Relaxed surfaces of Sm2CuAs3O (Pnma)

Miller indices refer to the conventional cell with roughly a = 34.8 Å, b = 4.0 Å, c = 4.0 Å. A slab's termination, or an adsorbate's site, needn't be the most stable one. Unless it was free, the lattice is the bulk crystal's, which may come from another functional.

A (311) slab (48 As, 16 Cu, 16 O and 32 Sm atoms), relaxed in r2SCAN with the first 40 atoms held:
112
Lattice="5.6228 0 0 2.7689 35.6544 0 0 0 26.3921" pbc="T T F"
As 4.243 19.05 11.326
Sm 2.845 14.048 11.556
As 1.681 19.037 11.578
Sm 5.492 3.622 11.728
As 5.827 25.677 11.682
O 4.234 32.994 11.833
O 7.04 32.995 11.827
Sm 3.013 26.712 11.933
As 2.678 4.658 11.978
As 1.201 11.298 12.082
Sm 5.66 16.286 12.104
As 4.263 11.285 12.335
As 1.216 0.993 12.467
As 4.277 0.889 12.697
As 5.49 7.603 12.695
Cu 4.429 23.871 12.691
Cu 7.24 23.872 12.691
Sm 2.68 8.638 12.949
Sm 5.646 31.542 12.925
O 1.451 14.833 13.199
O 4.256 14.836 13.193
Sm 3.028 21.031 13.443
Sm 2.831 33.782 13.467
Cu 1.279 5.798 13.702
Cu 4.09 5.798 13.701
As 5.841 22.066 13.697
As 7.054 28.781 13.695
As 4.492 28.676 13.925
As 1.445 18.385 14.057
Sm 5.671 13.383 14.288
As 4.506 18.372 14.31
As 3.029 25.012 14.414
Sm 2.694 2.957 14.459
O 4.242 32.33 14.559
O 7.06 32.329 14.565
As 5.504 3.993 14.71
Sm 5.839 26.047 14.664
As 4.027 10.633 14.814
Sm 2.863 15.621 14.836
As 1.465 10.62 15.066
O 4.128 15.823 7.864
Sm 2.992 22.447 8.26
As 5.811 23.447 8.262
Sm 2.778 35.243 8.293
As 6.876 29.951 8.414
As 4.493 29.906 8.502
As 5.503 5.021 8.701
Cu 1.16 6.942 8.719
Cu 4.221 6.938 8.719
Sm 5.426 14.537 8.936
As 4.507 19.747 8.893
As 6.973 19.671 8.909
As 3.001 26.161 8.949
Sm 5.816 27.125 9.097
O 4.148 33.888 9.122
O 7.09 33.856 9.134
Sm 2.692 4.256 9.18
Sm 3.011 16.949 9.275
As 1.503 11.884 9.627
As 3.938 11.91 9.611
As 3.899 1.67 9.676
As 2.691 8.333 9.742
As 1.461 1.628 9.913
Cu 4.416 24.481 10.011
Cu 7.217 24.48 10.01
Sm 2.828 32.318 10.121
Sm 5.498 9.371 10.275
O 1.412 15.538 10.267
O 4.244 15.499 10.554
Sm 5.825 21.701 10.727
Sm 5.63 34.472 10.719
As 7.254 29.369 10.834
As 4.161 29.404 10.886
Cu 1.32 6.489 11.11
Cu 4.022 6.494 11.111
As 3.012 22.679 11.061
As 2.696 6.991 15.331
Cu 4.388 23.18 15.282
Cu 7.308 23.175 15.281
As 1.547 0.265 15.506
As 4.076 0.3 15.558
Sm 5.506 7.969 15.666
Sm 2.847 30.852 15.674
O 1.464 14.171 15.839
O 4.296 14.131 16.125
Sm 5.833 20.298 16.117
Sm 5.649 33.006 16.271
Cu 1.292 5.188 16.382
Cu 4.114 5.189 16.382
As 4.247 28.041 16.479
As 3.017 21.336 16.65
As 7.432 27.999 16.716
As 1.77 17.759 16.781
As 4.205 17.786 16.765
Sm 2.697 12.72 17.117
Sm 3.015 25.413 17.212
Sm 5.514 2.544 17.295
O 4.329 31.436 17.27
O 7.009 31.468 17.259
As 2.707 3.508 17.443
As 1.201 9.923 17.499
As 4.358 9.998 17.483
Sm 5.904 15.132 17.456
Cu 4.548 22.727 17.673
Cu 7.11 22.731 17.673
As 5.827 24.648 17.691
As 3.984 35.418 17.89
As 7.223 35.372 17.978
As 5.519 6.223 18.13
Sm 2.716 7.222 18.132
Sm 5.698 30.081 18.099
O 1.58 13.846 18.528

A (011) slab (48 As, 16 Cu, 16 O and 32 Sm atoms), relaxed in r2SCAN with the first 44 atoms held:
112
Lattice="5.6228 0 0 0 34.6425 0 0 0 26.7086" pbc="T T F"
As 1.187 3.7 11.703
As 3.999 13.621 11.703
Cu 1.25 8.661 11.766
Cu 4.062 8.66 11.766
O 4.242 0 11.946
O 1.431 17.322 11.946
As 4.243 20.974 11.946
As 1.431 30.99 11.946
O 1.437 0 11.952
As 4.248 3.653 11.952
As 1.437 13.668 11.952
O 4.249 17.321 11.952
Cu 1.618 25.982 12.131
Cu 4.429 25.981 12.131
As 1.681 21.021 12.194
As 4.492 30.943 12.194
Sm 2.666 6.079 13.174
As 5.476 7.145 13.173
As 2.664 10.176 13.173
Sm 5.477 11.242 13.174
Sm 0.034 1.152 13.353
Sm 2.845 16.169 13.353
Sm 0.037 18.473 13.356
Sm 2.848 33.49 13.356
Sm 3.028 23.401 13.534
As 0.218 24.466 13.536
As 3.029 27.498 13.536
Sm 0.216 28.563 13.534
As 4.013 3.7 14.514
As 1.201 13.621 14.514
Cu 1.265 8.66 14.577
Cu 4.076 8.661 14.577
O 1.445 0 14.757
O 4.263 0 14.763
As 1.451 3.653 14.763
As 4.263 13.668 14.763
O 1.451 17.321 14.763
O 4.256 17.322 14.757
As 1.445 20.974 14.757
As 4.257 30.99 14.757
Cu 1.632 25.981 14.943
Cu 4.443 25.982 14.943
As 4.506 21.021 15.006
As 1.695 30.943 15.006
As 0.168 24.509 7.936
As 2.979 27.455 7.936
Sm 5.586 1.412 8.056
Sm 2.775 15.909 8.056
Sm 2.97 23.514 8.184
Sm 0.159 28.45 8.184
O 1.331 0.224 9.107
O 4.278 0.185 9.118
As 3.908 3.762 9.084
As 1.096 13.56 9.084
O 1.466 17.136 9.118
O 4.143 17.098 9.107
As 1.479 3.764 9.182
As 4.291 13.558 9.182
Cu 1.24 8.661 9.323
Cu 4.051 8.661 9.323
Cu 1.579 25.982 9.321
Cu 4.391 25.982 9.321
As 1.346 21.064 9.422
As 4.508 21.065 9.425
As 1.697 30.899 9.425
As 4.157 30.9 9.422
As 2.646 7.04 10.155
As 5.457 10.282 10.155
Sm 5.452 6.024 10.421
Sm 2.64 11.298 10.421
Sm 2.831 18.401 10.44
Sm 0.02 33.562 10.44
Sm 2.82 1.148 10.51
Sm 0.009 16.174 10.51
Sm 0.185 23.429 10.765
As 3 24.494 10.806
As 0.189 27.47 10.806
Sm 2.997 28.535 10.765
Sm 5.508 6.107 15.943
As 2.693 7.173 15.902
As 5.505 10.149 15.902
Sm 2.697 11.214 15.943
Sm 2.873 18.469 16.199
Sm 0.062 33.495 16.199
Sm 2.863 1.08 16.269
Sm 0.051 16.241 16.269
Sm 0.242 23.345 16.287
Sm 3.053 28.619 16.287
As 3.048 24.361 16.554
As 0.237 27.603 16.554
As 1.186 3.744 17.284
As 4.348 3.743 17.287
As 1.536 13.578 17.287
As 3.997 13.577 17.284
Cu 1.303 8.661 17.388
Cu 4.114 8.66 17.388
Cu 1.643 25.982 17.386
Cu 4.454 25.982 17.386
As 4.214 21.085 17.526
As 1.403 30.879 17.526
O 1.416 17.506 17.591
O 4.362 17.545 17.602
As 1.786 21.083 17.625
As 4.597 30.881 17.625
O 1.551 34.419 17.602
O 4.227 34.457 17.591
Sm 2.724 6.192 18.525
Sm 5.535 11.129 18.525
Sm 0.108 18.733 18.652
Sm 2.919 33.231 18.652
As 5.526 7.188 18.773
As 2.715 10.134 18.773

A (100) slab (12 As, 4 Cu, 4 O and 8 Sm atoms), relaxed in r2SCAN with the first 20 atoms held:
28
Lattice="3.9659 0 0 0 3.9859 0 0 0 47.6016" pbc="T T F"
Cu 2.974 0.737 12.738
Cu 0.991 2.73 12.737
As 2.974 2.732 14.253
Sm 0.991 0.741 15.319
As 2.974 1.001 17.745
As 0.991 2.641 17.698
Sm 2.974 2.987 20.246
O 2.974 0.992 21.399
O 0.991 2.994 21.398
Sm 0.991 0.999 22.55
As 2.974 1.345 25.098
As 0.991 2.985 25.051
Sm 2.974 3.245 27.478
As 0.991 1.254 28.543
Cu 2.974 1.256 30.059
Cu 0.991 3.249 30.058
As 2.974 3.247 31.575
Sm 0.991 1.252 32.64
As 0.991 3.338 35.02
As 2.974 0.992 35.067
As 0.991 3.134 7.624
As 2.974 0.646 7.817
Sm 2.974 2.724 10.174
As 0.991 0.733 11.234
Sm 2.974 2.997 37.457
O 2.974 1.005 38.694
O 0.991 2.992 38.702
Sm 0.991 1.001 39.755
